Relaxed surfaces of Sc5Rh2Al4 (Pbam)

Miller indices refer to the conventional cell with roughly a = 7.3 Å, b = 16.8 Å, c = 3.3 Å. A slab's termination, or an adsorbate's site, needn't be the most stable one. Unless it was free, the lattice is the bulk crystal's, which may come from another functional.

A (010) slab (16 Al, 8 Rh and 20 Sc atoms), relaxed in r2SCAN:
44
Lattice="3.2431 0 0 0 14.8521 0 0 0 31.8531" pbc="T T F"
Sc 0 0.232 7.663
Al 1.622 2.296 8.637
Al 1.622 9.454 8.749
Sc 0 12.007 8.744
Sc 0 4.8 8.846
Al 1.622 14.261 9.971
Al 1.622 6.982 10.098
Rh 1.622 3.997 10.646
Rh 1.622 11.365 10.646
Sc 0 1.809 11.133
Sc 0 9.242 11.264
Sc 0 5.536 12.241
Sc 0 12.918 12.164
Rh 1.622 0.19 12.597
Rh 1.622 7.635 12.737
Al 1.622 3.193 13.34
Al 1.622 10.615 13.403
Sc 0 0.916 14.519
Sc 0 8.347 14.641
Al 1.622 13.281 14.669
Al 1.622 5.873 14.75
Sc 0 3.713 15.927
Sc 0 11.139 15.927
Al 1.622 1.554 17.103
Al 1.622 8.997 17.184
Sc 0 13.931 17.212
Sc 0 6.51 17.334
Al 1.622 11.663 18.45
Al 1.622 4.233 18.513
Rh 1.622 14.643 19.116
Rh 1.622 7.236 19.256
Sc 0 1.89 19.612
Sc 0 9.361 19.689
Sc 0 13.036 20.589
Sc 0 5.617 20.72
Rh 1.622 3.429 21.207
Rh 1.622 10.913 21.207
Al 1.622 0.444 21.755
Al 1.622 8.017 21.882
Sc 0 2.626 23.007
Sc 0 10.271 23.109
Al 1.622 12.824 23.104
Al 1.622 5.13 23.217
Sc 0 7.194 24.19

A (010) slab (8 Al, 4 Rh and 10 Sc atoms), relaxed in r2SCAN with the first 9 atoms held:
22
Lattice="3.2431 0 0 0 7.426 0 0 0 30.6327" pbc="T T F"
Al 1.622 0.519 12.166
Sc 0 2.8 13.35
Al 1.622 5.274 13.486
Sc 0 0 14.706
Al 1.622 2.152 15.927
Sc 0 4.626 16.062
Al 1.622 6.907 17.246
Rh 1.622 3.898 17.986
Sc 0 1.806 18.446
Al 1.622 1.647 7.495
Sc 0 6.499 7.569
Al 1.622 4.189 8.783
Rh 1.622 7.188 9.382
Sc 0 1.896 10.019
Sc 0 5.634 10.961
Rh 1.622 3.533 11.443
Sc 0 5.519 19.434
Rh 1.622 0.238 19.962
Al 1.622 3.172 20.634
Sc 0 0.949 21.855
Al 1.622 5.896 21.918
Sc 0 3.904 22.984

A (100) slab (16 Al, 8 Rh and 20 Sc atoms), relaxed in r2SCAN:
44
Lattice="3.2431 0 0 0 16.9531 0 0 0 29.853" pbc="T T F"
Sc 0 12.237 7.701
Al 1.622 9.597 7.876
Sc 0 7.053 8.475
Al 1.622 14.468 8.973
Rh 1.622 5.228 9.316
Sc 0 16.904 9.281
Rh 1.622 11.763 9.544
Al 1.622 2.632 9.928
Sc 0 9.814 10.351
Al 1.622 7.307 10.904
Sc 0 13.17 11.264
Sc 0 4.874 11.354
Al 1.622 15.711 11.453
Sc 0 1.332 12.096
Al 1.622 10.987 12.616
Rh 1.622 3.271 12.776
Sc 0 8.448 13.095
Rh 1.622 13.678 13.322
Al 1.622 5.935 13.68
Sc 0 15.627 13.939
Al 1.622 1.22 14.576
Sc 0 3.71 14.933
Sc 0 12.186 14.92
Al 1.622 9.696 15.277
Sc 0 7.15 15.914
Al 1.622 14.412 16.173
Rh 1.622 5.201 16.531
Sc 0 16.925 16.758
Rh 1.622 11.747 17.077
Al 1.622 2.51 17.237
Sc 0 9.808 17.757
Al 1.622 7.235 18.4
Sc 0 13.351 18.499
Sc 0 4.693 18.589
Al 1.622 15.783 18.949
Sc 0 1.337 19.502
Al 1.622 11.109 19.925
Rh 1.622 3.286 20.309
Rh 1.622 13.704 20.537
Sc 0 8.428 20.572
Al 1.622 5.991 20.88
Sc 0 15.53 21.378
Al 1.622 1.12 21.977
Sc 0 3.761 22.152

A (041) slab (32 Al, 16 Rh and 40 Sc atoms), relaxed in r2SCAN:
88
Lattice="7.426 0 0 0 21.3469 0 0 0 24.2744" pbc="T T F"
Sc 0.887 1.801 7.51
Sc 2.826 12.474 7.51
Rh 3.286 10.114 7.639
Rh 0.427 20.788 7.639
Al 1.61 4.725 7.879
Al 2.104 15.398 7.879
Sc 1.876 7.757 8.031
Sc 1.837 18.431 8.031
Al 0.636 10.509 8.168
Al 3.078 21.182 8.168
Sc 3.711 2.839 8.318
Sc 0.003 13.512 8.318
Sc 5.575 8.565 8.526
Sc 5.564 19.238 8.526
Al 5.837 0.829 8.684
Al 4.198 5.726 8.679
Al 5.302 11.502 8.684
Al 6.941 16.399 8.679
Rh 7.238 6.443 8.867
Rh 3.901 17.117 8.867
Sc 6.532 3.873 9.152
Sc 4.608 14.547 9.152
Sc 2.848 10.45 10.048
Sc 0.865 21.123 10.048
Rh 3.561 7.905 10.068
Rh 0.152 18.579 10.068
Al 1.564 2.812 10.327
Al 2.149 13.486 10.327
Al 0.495 8.569 10.488
Al 3.218 19.243 10.488
Sc 1.79 5.858 10.593
Sc 1.923 16.532 10.593
Sc 3.729 0.897 10.872
Sc 7.41 11.57 10.872
Al 4.219 3.88 11.037
Al 6.92 14.554 11.037
Sc 5.709 6.582 11.127
Sc 5.43 17.256 11.127
Al 5.303 9.535 11.364
Al 5.836 20.208 11.364
Rh 7.245 4.394 11.595
Rh 3.894 15.068 11.595
Sc 6.521 1.905 11.714
Sc 4.618 12.579 11.714
Sc 2.808 8.436 12.561
Sc 0.905 19.11 12.561
Rh 3.532 5.947 12.68
Rh 0.181 16.621 12.68
Al 1.59 0.807 12.91
Al 2.123 11.48 12.91
Sc 1.996 3.759 13.148
Sc 1.717 14.433 13.148
Al 0.506 6.461 13.238
Al 3.207 17.135 13.238
Sc 0.016 9.445 13.402
Sc 3.697 20.118 13.402
Sc 5.503 4.483 13.681
Sc 5.636 15.157 13.681
Al 4.208 1.772 13.786
Al 6.931 12.446 13.786
Al 5.277 7.529 13.948
Al 5.862 18.202 13.948
Rh 7.274 2.436 14.207
Sc 4.578 10.565 14.227
Rh 3.865 13.109 14.207
Sc 6.561 21.238 14.227
Sc 2.819 6.468 15.122
Sc 0.894 17.142 15.122
Rh 3.525 3.898 15.408
Rh 0.188 14.572 15.408
Al 0.485 4.615 15.596
Al 2.124 9.513 15.591
Al 3.228 15.289 15.596
Al 1.589 20.186 15.591
Sc 1.862 1.777 15.749
Sc 1.851 12.45 15.749
Sc 7.424 7.503 15.957
Sc 3.716 18.176 15.957
Al 6.791 10.506 16.107
Al 4.349 21.18 16.107
Sc 5.589 2.584 16.244
Sc 5.55 13.258 16.244
Al 5.323 5.616 16.395
Al 5.817 16.29 16.395
Rh 6.999 0.227 16.635
Rh 4.14 10.9 16.635
Sc 4.6 8.541 16.764
Sc 6.539 19.214 16.764

A (110) slab (16 Al, 8 Rh and 20 Sc atoms), relaxed in r2SCAN with the first 16 atoms held:
44
Lattice="3.2431 0 0 0 18.5082 0 0 0 27.5662" pbc="T T F"
Sc 0 8.66 11.64
Sc 0 15.332 11.687
Al 1.622 6.214 12.335
Rh 1.622 10.645 12.54
Sc 0 3.594 12.775
Rh 1.622 1.539 12.88
Al 1.622 13.232 13.314
Al 1.622 17.331 13.3
Al 1.622 8.494 14.252
Sc 0 11.063 14.642
Sc 0 5.959 14.795
Sc 0 15.213 14.795
Sc 0 0.856 14.949
Al 1.622 3.424 15.339
Al 1.622 13.095 16.29
Al 1.622 17.194 16.277
Al 1.622 5.635 7.629
Sc 0 2.966 7.968
Sc 0 8.276 7.971
Sc 0 12.118 8.057
Sc 0 16.483 8.288
Al 1.622 0.57 8.591
Al 1.622 14.178 9.381
Al 1.622 10.164 9.601
Rh 1.622 7.396 9.766
Sc 0 5.315 10.074
Rh 1.622 16.818 10.18
Al 1.622 2.708 10.428
Sc 0 12.154 11.129
Sc 0 0.285 11.19
Sc 0 8.342 16.775
Rh 1.622 10.43 16.801
Rh 1.622 1.291 17.138
Al 1.622 5.827 17.276
Sc 0 3.409 17.78
Sc 0 15.051 17.814
Sc 0 11.699 18.443
Sc 0 18.28 18.584
Al 1.622 9.049 19.113
Rh 1.622 13.729 19.225
Rh 1.622 4.509 19.55
Sc 0 6.518 19.612
Al 1.622 1.958 19.832
Al 1.622 16.138 20.028

A (120) slab (16 Al, 8 Rh and 20 Sc atoms), relaxed in r2SCAN with the first 21 atoms held:
44
Lattice="3.2431 0 0 0 22.5387 0 0 0 28.4866" pbc="T T F"
Sc 0 0.964 11.93
Al 1.622 14.18 12.3
Al 1.622 3.3 12.744
Rh 1.622 6 12.701
Sc 0 8.164 12.96
Sc 0 19.5 13.036
Al 1.622 16.933 13.439
Sc 0 11.816 13.51
Al 1.622 21.935 13.994
Rh 1.622 9.889 14.23
Sc 0 5.032 14.516
Sc 0 14.68 14.722
Sc 0 1.79 14.929
Rh 1.622 19.472 15.214
Al 1.622 7.426 15.451
Sc 0 17.545 15.935
Al 1.622 12.428 16.005
Sc 0 9.861 16.409
Sc 0 21.197 16.485
Rh 1.622 0.822 16.744
Al 1.622 3.522 16.701
Sc 0 14.701 7.629
Al 1.622 12.118 8.026
Al 1.622 17.056 8.613
Sc 0 9.715 9.099
Sc 0 19.459 9.349
Rh 1.622 14.49 9.569
Al 1.622 7.633 10.431
Sc 0 12.6 10.455
Sc 0 5.067 10.974
Sc 0 16.286 10.997
Rh 1.622 18.515 11.043
Al 1.622 21.22 11.155
Al 1.622 10.236 11.539
Al 1.622 15.305 17.133
Sc 0 5.902 17.545
Al 1.622 18.928 17.929
Al 1.622 8.175 18.281
Sc 0 13.171 18.329
Rh 1.622 10.913 18.386
Sc 0 16.66 19.161
Rh 1.622 14.709 19.697
Sc 0 9.881 20.045
Al 1.622 12.357 20.724

A (210) slab (24 Al, 12 Rh and 30 Sc atoms), relaxed in r2SCAN with the first 23 atoms held:
66
Lattice="3.2431 0 0 0 34.7099 0 0 0 26.8223" pbc="T T F"
Sc 0 27.224 11.598
Rh 1.622 6.625 12.118
Al 1.622 17.418 12.147
Sc 0 11.389 12.2
Sc 0 20.073 12.229
Sc 0 14.882 12.349
Rh 1.622 22.108 12.528
Al 1.622 24.854 12.648
Sc 0 31.264 12.562
Sc 0 1.589 13.411
Al 1.622 4.181 13.375
Al 1.622 9.011 13.384
Al 1.622 28.877 13.438
Al 1.622 33.706 13.447
Al 1.622 13.033 14.174
Sc 0 6.624 14.261
Rh 1.622 15.779 14.294
Sc 0 23.005 14.474
Sc 0 17.815 14.593
Sc 0 26.499 14.623
Al 1.622 20.47 14.675
Rh 1.622 31.262 14.704
Sc 0 10.663 15.225
Rh 1.622 29.575 7.703
Sc 0 2.008 8.583
Sc 0 27.927 8.646
Al 1.622 34.119 8.587
Sc 0 31.393 8.808
Rh 1.622 3.96 9.041
Sc 0 13.273 9.101
Al 1.622 6.515 9.278
Sc 0 18.153 9.718
Al 1.622 10.723 9.81
Al 1.622 25.509 9.815
Al 1.622 15.703 9.897
Al 1.622 20.716 9.859
Al 1.622 29.571 10.529
Rh 1.622 32.337 10.623
Sc 0 23.195 10.677
Sc 0 8.39 10.939
Al 1.622 2.225 11.01
Sc 0 4.689 10.996
Rh 1.622 13.149 11
Sc 0 34.38 11.004
Al 1.622 0.9 15.803
Sc 0 3.486 15.815
Rh 1.622 24.755 15.839
Sc 0 29.522 15.783
Sc 0 33.113 15.89
Sc 0 14.696 16.144
Rh 1.622 5.536 16.192
Al 1.622 8.312 16.284
Al 1.622 22.224 16.939
Al 1.622 12.38 17.008
Al 1.622 17.186 16.968
Sc 0 19.762 17.104
Al 1.622 27.157 17.084
Al 1.622 31.205 17.691
Sc 0 24.686 17.754
Rh 1.622 33.894 17.795
Sc 0 6.491 18.001
Sc 0 1.147 18.23
Al 1.622 3.748 18.236
Sc 0 9.949 18.179
Sc 0 28.91 18.757
Rh 1.622 8.307 19.122

A (021) slab (32 Al, 16 Rh and 40 Sc atoms), relaxed in r2SCAN:
88
Lattice="7.426 0 0 0 18.1515 0 0 0 27.3719" pbc="T T F"
Sc 1.853 11.424 7.579
Sc 5.69 12.397 7.91
Al 1.625 8.507 8.188
Al 2.157 17.705 8.287
Sc 0.91 5.455 8.617
Al 4.207 9.696 8.655
Rh 7.244 10.483 8.693
Sc 2.831 14.618 8.706
Al 6.918 0.67 8.764
Rh 4.021 1.338 8.817
Sc 3.7 6.784 9.142
Sc 0.032 15.923 9.141
Rh 0.146 3.181 9.423
Rh 3.556 12.235 9.363
Al 3.153 3.782 9.628
Sc 6.536 8.022 9.605
Al 0.546 12.93 9.716
Sc 4.635 17.177 9.677
Al 5.863 5.03 10.027
Al 5.279 14.18 10.199
Sc 1.873 1.306 10.509
Sc 1.838 10.348 10.509
Sc 5.452 2.2 10.849
Sc 5.682 11.221 10.831
Al 1.567 7.32 11.051
Al 2.141 16.436 11.085
Al 4.24 8.566 11.501
Sc 0.858 4.299 11.618
Al 6.926 17.651 11.573
Sc 2.814 13.417 11.684
Rh 7.225 9.221 11.794
Rh 3.9 0.207 11.861
Sc 3.722 5.591 12.085
Sc 0.015 14.689 12.155
Rh 0.148 1.951 12.527
Rh 3.55 11.041 12.491
Sc 6.531 6.86 12.644
Sc 4.611 15.955 12.664
Al 3.185 2.689 12.846
Al 0.527 11.737 12.804
Al 5.281 12.96 13.25
Al 5.851 3.892 13.325
Sc 1.811 0.034 13.531
Sc 1.911 9.089 13.482
Sc 5.615 10.006 13.841
Sc 5.515 0.95 13.89
Al 1.575 6.147 14.047
Al 2.145 15.231 14.122
Al 4.241 7.35 14.526
Al 6.899 16.454 14.568
Sc 0.895 3.179 14.728
Sc 2.815 12.236 14.707
Rh 7.278 8.088 14.845
Rh 3.876 17.15 14.881
Sc 7.411 13.502 15.217
Sc 3.704 4.449 15.286
Rh 3.526 9.833 15.511
Rh 0.201 0.818 15.578
Sc 4.612 14.774 15.688
Sc 6.568 5.74 15.753
Al 0.5 10.54 15.799
Al 3.186 1.474 15.871
Al 5.859 2.72 16.321
Al 5.285 11.755 16.287
Sc 1.974 7.84 16.523
Sc 1.745 16.97 16.541
Sc 5.553 8.733 16.863
Sc 5.588 17.843 16.863
Al 2.147 14.01 17.172
Al 1.563 5.009 17.345
Al 4.273 6.257 17.744
Sc 2.791 11.014 17.695
Al 6.88 15.261 17.656
Sc 0.89 2.017 17.767
Rh 7.28 6.858 17.949
Rh 3.87 15.956 18.009
Sc 3.726 3.256 18.23
Sc 7.394 12.268 18.231
Rh 3.405 8.701 18.555
Al 0.508 9.369 18.608
Al 3.219 0.343 18.717
Sc 4.595 13.573 18.666
Rh 0.182 17.708 18.679
Sc 6.516 4.584 18.755
Al 5.269 10.486 19.085
Al 5.801 1.533 19.184
Sc 1.736 15.794 19.462
Sc 5.573 16.767 19.793

A (130) slab (24 Al, 12 Rh and 30 Sc atoms), relaxed in r2SCAN:
66
Lattice="3.2431 0 0 0 27.995 0 0 0 29.1228" pbc="T T F"
Sc 0 22.339 7.6
Al 1.622 12.639 7.88
Al 1.622 24.809 8.126
Sc 0 27.291 8.373
Al 1.622 19.887 8.469
Sc 0 14.557 9.368
Rh 1.622 22.48 9.551
Sc 0 10.841 9.716
Al 1.622 1.316 9.833
Rh 1.622 8.71 9.901
Sc 0 17.758 10.029
Sc 0 3.682 10.052
Rh 1.622 26.673 10.231
Al 1.622 6.163 10.299
Rh 1.622 12.834 10.514
Sc 0 24.49 10.621
Sc 0 20.782 10.762
Al 1.622 15.78 11.643
Sc 0 8.224 11.785
Sc 0 0.021 12.002
Al 1.622 10.724 12.263
Al 1.622 18.664 12.312
Al 1.622 22.663 12.32
Al 1.622 2.614 12.406
Sc 0 13.319 12.642
Sc 0 5.145 12.863
Al 1.622 25.627 12.892
Sc 0 20.565 13.923
Rh 1.622 0.476 14.134
Sc 0 16.858 14.08
Al 1.622 7.197 14.258
Rh 1.622 14.697 14.268
Sc 0 9.641 14.561
Sc 0 23.638 14.561
Rh 1.622 4.585 14.855
Al 1.622 12.084 14.865
Sc 0 2.423 15.043
Rh 1.622 18.805 14.989
Sc 0 26.712 15.2
Al 1.622 21.649 16.231
Sc 0 14.136 16.26
Sc 0 5.962 16.481
Al 1.622 16.667 16.717
Al 1.622 0.617 16.811
Al 1.622 24.613 16.803
Al 1.622 8.558 16.86
Sc 0 19.26 17.121
Sc 0 11.058 17.338
Al 1.622 3.502 17.48
Sc 0 26.495 18.361
Sc 0 22.786 18.502
Rh 1.622 6.448 18.609
Al 1.622 13.118 18.824
Rh 1.622 20.604 18.892
Sc 0 1.524 19.094
Sc 0 15.599 19.07
Rh 1.622 10.572 19.222
Al 1.622 17.966 19.29
Sc 0 8.441 19.407
Rh 1.622 24.797 19.571
Sc 0 4.725 19.755
Sc 0 19.986 20.749
Al 1.622 27.39 20.654
Al 1.622 22.468 20.997
Al 1.622 6.643 21.242
Sc 0 24.937 21.523

A (111) slab (32 Al, 16 Rh and 40 Sc atoms), relaxed in r2SCAN with the first 34 atoms held:
88
Lattice="8.1033 0 0 1.2979 17.2116 0 0 0 26.5016" pbc="T T F"
Al 3.428 5.972 11.141
Al 1.932 9.789 11.147
Sc 2.942 17.201 11.097
Rh 1.286 12.454 11.327
Rh 5.028 3.823 11.474
Al 8.128 16.982 11.562
Sc 7.255 10.875 11.901
Sc 2.462 3.257 12.033
Sc 0.807 7.066 11.967
Sc 5.507 15.672 11.967
Al 2.887 14.362 12.372
Rh 4.689 10.31 12.46
Rh 0.328 1.678 12.606
Al 7.785 4.344 12.787
Al 6.289 8.16 12.793
Sc 8.073 14.143 12.837
Al 5.335 12.878 13.197
Sc 5.865 2.02 13.325
Sc 3.373 8.208 13.305
Sc 2.554 11.6 13.537
Sc 5.046 5.411 13.556
Al 3.084 0.741 13.664
Sc 1.644 16.688 14.025
Al 2.13 5.459 14.068
Al 8.737 9.275 14.074
Rh 8.091 11.941 14.255
Rh 3.73 3.31 14.401
Al 6.83 16.469 14.49
Sc 5.957 10.362 14.828
Sc 7.612 6.553 14.894
Sc 4.209 15.159 14.894
Sc 1.164 2.744 14.96
Al 1.589 13.849 15.299
Rh 3.391 9.797 15.388
Sc 0.293 3.039 7.624
Sc 5.885 9.115 7.561
Sc 7.563 6.389 7.798
Sc 5.328 12.729 7.824
Al 5.71 1.682 8.068
Sc 2.921 0.449 8.234
Al 4.783 6.495 8.275
Rh 2.899 12.915 8.328
Al 3.393 10.439 8.4
Rh 6.358 4.307 8.498
Al 8.022 0.294 8.757
Sc 2.122 7.638 9.031
Sc 8.663 11.349 8.999
Sc 3.755 3.783 9.089
Sc 6.797 16.154 9.081
Rh 6.015 10.813 9.416
Al 4.199 14.917 9.358
Rh 1.65 2.187 9.587
Al 7.599 8.653 9.837
Sc 1.372 14.599 9.838
Al 0.998 4.9 9.854
Al 6.754 13.37 10.273
Sc 4.69 8.709 10.409
Sc 7.202 2.627 10.469
Sc 3.889 12.215 10.626
Al 4.397 1.262 10.71
Sc 6.356 5.902 10.677
Rh 7.127 1.173 15.606
Al 6.449 3.822 15.683
Sc 6.778 13.625 15.729
Al 4.98 7.631 15.757
Al 4.041 12.386 16.08
Sc 4.457 1.458 16.193
Sc 1.997 7.718 16.283
Sc 1.243 10.98 16.425
Sc 3.721 4.91 16.468
Al 1.729 0.295 16.632
Al 0.901 4.906 16.982
Al 7.38 8.765 16.964
Sc 8.364 16.23 17.066
Rh 6.836 11.444 17.246
Rh 2.379 2.805 17.387
Al 5.495 16.019 17.493
Sc 2.946 14.609 17.738
Sc 6.385 5.987 17.77
Sc 4.679 9.913 17.755
Sc 7.775 2.272 17.905
Al 8.551 13.272 18.047
Rh 5.586 0.857 18.339
Rh 2.256 9.283 18.277
Al 3.742 7.201 18.443
Al 4.89 3.23 18.451
Sc 5.555 13.158 18.546
Al 2.76 11.9 18.709

A (170) slab (40 Al, 20 Rh and 50 Sc atoms), relaxed in r2SCAN with the first 34 atoms held:
110
Lattice="3.2431 0 0 0 54.677 0 0 0 25.4966" pbc="T T F"
Rh 1.622 12.685 10.839
Sc 0 25.158 10.867
Al 1.622 33.633 10.921
Sc 0 41.803 10.935
Al 1.622 53.155 10.939
Sc 0 45.642 11.139
Sc 0 17.899 12.055
Al 1.622 10.386 12.255
Sc 0 21.738 12.259
Al 1.622 29.908 12.273
Sc 0 38.383 12.328
Rh 1.622 50.855 12.355
Al 1.622 15.316 12.475
Rh 1.622 23.87 12.47
Sc 0 3.143 12.603
Sc 0 7.962 12.748
Al 1.622 26.959 12.699
Sc 0 35.3 12.748
Al 1.622 43.642 12.797
Sc 0 12.78 12.894
Al 1.622 0.608 13.022
Rh 1.622 46.731 13.026
Rh 1.622 19.745 13.141
Al 1.622 5.538 13.241
Sc 0 32.218 13.169
Al 1.622 40.693 13.223
Sc 0 48.863 13.238
Sc 0 52.702 13.442
Sc 0 24.959 14.358
Al 1.622 17.446 14.558
Sc 0 28.798 14.562
Al 1.622 36.968 14.576
Sc 0 45.443 14.63
Rh 1.622 3.239 14.658
Sc 0 3.931 7.574
Sc 0 7.851 7.734
Al 1.622 15.567 7.69
Al 1.622 51.05 7.696
Sc 0 24.405 7.82
Al 1.622 1.407 7.997
Rh 1.622 10.007 8.036
Rh 1.622 36.63 7.96
Sc 0 43.791 7.966
Al 1.622 12.706 8.178
Sc 0 48.514 8.155
Sc 0 21.219 8.29
Sc 0 53.41 8.271
Al 1.622 29.604 8.449
Rh 1.622 5.777 8.517
Sc 0 18.007 8.488
Al 1.622 41.286 8.522
Al 1.622 26.647 8.557
Rh 1.622 32.573 8.556
Al 1.622 46.183 8.665
Sc 0 34.756 8.762
Sc 0 38.542 8.845
Sc 0 10.724 9.863
Al 1.622 22.926 9.935
Rh 1.622 43.762 9.91
Al 1.622 3.348 9.968
Sc 0 14.659 9.991
Al 1.622 8.237 10.142
Rh 1.622 16.841 10.11
Sc 0 31.377 10.087
Al 1.622 19.829 10.336
Sc 0 50.763 10.314
Sc 0 0.894 10.49
Sc 0 28.215 10.478
Al 1.622 36.632 10.51
Sc 0 5.741 10.576
Rh 1.622 39.621 10.628
Al 1.622 48.222 10.706
Al 1.622 22.379 14.79
Sc 0 10.182 14.921
Rh 1.622 30.98 14.868
Sc 0 15.03 15.007
Al 1.622 33.969 14.987
Sc 0 42.386 15.018
Sc 0 19.837 15.183
Al 1.622 50.771 15.161
Al 1.622 7.686 15.355
Sc 0 39.224 15.409
Rh 1.622 53.759 15.386
Sc 0 1.265 15.505
Al 1.622 12.576 15.529
Sc 0 5.2 15.633
Rh 1.622 26.839 15.586
Al 1.622 47.675 15.562
Sc 0 32.059 16.652
Sc 0 35.845 16.735
Al 1.622 24.418 16.831
Rh 1.622 38.027 16.941
Al 1.622 43.954 16.94
Rh 1.622 10.147 16.98
Al 1.622 29.315 16.974
Al 1.622 40.997 17.047
Sc 0 52.593 17.008
Sc 0 17.19 17.226
Sc 0 49.382 17.206
Al 1.622 3.218 17.319
Sc 0 22.086 17.342
Rh 1.622 5.917 17.461
Al 1.622 14.517 17.5
Sc 0 26.81 17.531
Rh 1.622 33.97 17.536
Sc 0 46.196 17.677
Al 1.622 0.357 17.807
Sc 0 8.073 17.763
Al 1.622 19.55 17.801
Sc 0 11.992 17.923

A (230) slab (32 Al, 16 Rh and 40 Sc atoms), relaxed in r2SCAN with the first 57 atoms held:
88
Lattice="3.2431 0 0 0 40.5702 0 0 0 31.1455" pbc="T T F"
Rh 1.622 34.721 11.655
Al 1.622 15.441 11.838
Sc 0 24.268 12.02
Al 1.622 37.401 11.984
Al 1.622 30.318 12.195
Al 1.622 5.748 12.521
Sc 0 3.15 12.567
Rh 1.622 12.834 12.707
Sc 0 17.683 13.093
Sc 0 20.952 13.131
Sc 0 27.809 13.068
Sc 0 39.603 13.112
Sc 0 10.826 13.156
Rh 1.622 25.801 13.516
Al 1.622 32.888 13.703
Sc 0 35.485 13.656
Al 1.622 8.317 14.029
Al 1.622 1.234 14.24
Sc 0 14.368 14.203
Al 1.622 23.194 14.386
Rh 1.622 3.915 14.569
Sc 0 30.48 14.663
Rh 1.622 16.475 14.758
Al 1.622 37.765 14.941
Sc 0 6.022 15.123
Al 1.622 19.155 15.087
Al 1.622 12.072 15.298
Al 1.622 28.072 15.624
Sc 0 25.474 15.671
Rh 1.622 35.158 15.81
Sc 0 2.706 16.234
Sc 0 9.563 16.171
Sc 0 21.357 16.215
Sc 0 40.007 16.196
Sc 0 33.15 16.259
Rh 1.622 7.555 16.62
Al 1.622 14.641 16.806
Sc 0 17.239 16.759
Al 1.622 30.641 17.132
Al 1.622 23.558 17.343
Sc 0 36.692 17.306
Al 1.622 4.948 17.489
Rh 1.622 26.239 17.672
Sc 0 12.233 17.767
Rh 1.622 38.799 17.861
Al 1.622 19.519 18.044
Al 1.622 0.909 18.19
Sc 0 28.346 18.227
Al 1.622 34.396 18.401
Al 1.622 9.826 18.727
Sc 0 7.228 18.774
Rh 1.622 16.912 18.914
Sc 0 3.11 19.318
Sc 0 21.761 19.299
Sc 0 25.03 19.337
Sc 0 31.887 19.274
Sc 0 14.904 19.362
Sc 0 31.479 7.637
Al 1.622 28.873 7.674
Sc 0 26.367 8.406
Al 1.622 33.654 8.944
Al 1.622 24.13 9.429
Rh 1.622 30.997 9.535
Sc 0 21.558 9.584
Sc 0 35.875 10.025
Sc 0 29.012 10.15
Al 1.622 10.59 10.694
Sc 0 13.179 10.707
Al 1.622 26.525 10.898
Al 1.622 19.449 11.141
Sc 0 32.559 11.201
Rh 1.622 22.174 11.39
Sc 0 8.073 11.54
Rh 1.622 29.884 19.627
Al 1.622 12.515 20.239
Al 1.622 5.278 20.382
Sc 0 18.49 20.356
Al 1.622 27.284 20.545
Rh 1.622 7.99 20.877
Rh 1.622 20.623 20.851
Sc 0 10.238 21.132
Al 1.622 23.197 21.439
Al 1.622 16.022 21.51
Sc 0 25.508 22.31
Sc 0 6.733 22.365
Sc 0 13.588 22.424
Rh 1.622 11.581 22.696
Al 1.622 9.102 23.384

A (101) slab (32 Al, 16 Rh and 40 Sc atoms), relaxed in r2SCAN:
88
Lattice="8.1033 0 0 0 16.9531 0 0 0 27.5433" pbc="T T F"
Sc 0.657 7.241 7.677
Sc 1.523 3.785 7.966
Al 5.957 7.239 8.214
Sc 3.388 8.457 8.626
Al 7.002 2.522 8.678
Rh 7.627 5.22 8.67
Rh 7.608 11.917 8.667
Al 0.266 14.236 8.899
Sc 4.2 1.269 9.031
Al 0.869 9.758 9.127
Sc 4.999 4.67 9.259
Sc 5.436 13.252 9.274
Al 1.199 1.257 9.56
Sc 6.095 9.894 9.551
Al 2.258 5.97 9.813
Rh 2.684 13.642 9.811
Rh 2.914 3.234 10.036
Sc 6.832 16.866 10.046
Al 3.354 11.08 10.153
Al 4.221 15.671 10.541
Sc 7.668 7.123 10.55
Sc 0.408 3.857 10.886
Al 4.745 7.249 10.861
Sc 0.634 12.149 10.899
Sc 1.404 15.56 11.161
Al 5.685 2.517 11.314
Rh 6.039 11.783 11.367
Sc 2.132 8.491 11.541
Rh 6.269 5.173 11.567
Al 6.686 14.4 11.779
Sc 2.928 1.336 11.935
Sc 3.718 4.736 12.24
Al 7.598 9.696 12.185
Sc 3.833 13.218 12.196
Al 0.018 1.221 12.397
Sc 4.716 9.83 12.598
Al 0.981 5.955 12.921
Sc 5.514 0.003 12.992
Rh 1.317 13.683 13.005
Rh 1.636 3.271 13.176
Al 1.964 11.005 13.319
Sc 6.302 7.117 13.411
Al 2.913 15.728 13.666
Sc 7.148 3.736 13.762
Sc 7.27 12.213 13.781
Al 3.401 7.251 13.877
Sc 0.012 15.594 14.132
Al 4.35 2.528 14.224
Rh 4.678 11.747 14.367
Rh 4.997 5.207 14.539
Sc 0.8 8.479 14.551
Al 5.333 14.432 14.622
Sc 1.598 1.354 14.946
Al 6.296 9.697 15.146
Sc 2.482 4.741 15.347
Sc 2.596 13.212 15.304
Al 6.819 1.22 15.358
Sc 3.386 9.813 15.608
Al 7.732 5.923 15.765
Sc 4.182 0.014 16.002
Rh 0.045 13.65 15.977
Rh 0.275 3.307 16.176
Al 0.629 10.994 16.23
Sc 4.91 7.084 16.382
Sc 5.68 3.672 16.645
Sc 5.907 12.333 16.657
Al 1.57 15.726 16.683
Al 2.093 7.195 17.002
Sc 6.749 15.599 16.993
Al 2.96 2.604 17.391
Sc 7.586 8.389 17.498
Rh 3.4 11.71 17.507
Rh 3.63 5.166 17.732
Al 4.057 14.447 17.73
Sc 0.219 1.417 17.992
Al 5.115 9.734 17.983
Sc 0.878 4.775 18.27
Sc 1.316 13.147 18.284
Al 5.446 1.281 18.416
Sc 2.114 9.745 18.512
Al 6.048 5.759 18.645
Rh 6.81 3.44 18.877
Al 7.416 10.999 18.865
Rh 6.791 13.696 18.873
Sc 2.926 16.934 18.917
Al 0.358 15.715 19.329
Sc 4.791 12.262 19.577
Sc 5.657 15.717 19.867
